Relaxed surfaces of Sc2TeS2 (P-3m1)

Miller indices refer to the conventional cell with roughly a = 3.9 Å, c = 8.8 Å. A slab's termination, or an adsorbate's site, needn't be the most stable one. Unless it was free, the lattice is the bulk crystal's, which may come from another functional.

A (0001) slab (4 S, 4 Sc and 2 Te atoms), relaxed in r2SCAN+rVV10:
10
Lattice="3.9037 0 0 -1.9519 3.3807 0 0 0 30.344" pbc="T T F"
S 0 2.254 7.44
Sc 1.952 1.127 8.518
Te 0 0 10.537
Sc 0 2.254 12.552
S 1.952 1.127 13.622
S 0 2.254 16.722
Sc 1.952 1.127 17.792
Te 0 0 19.807
Sc 0 2.254 21.826
S 1.952 1.127 22.904
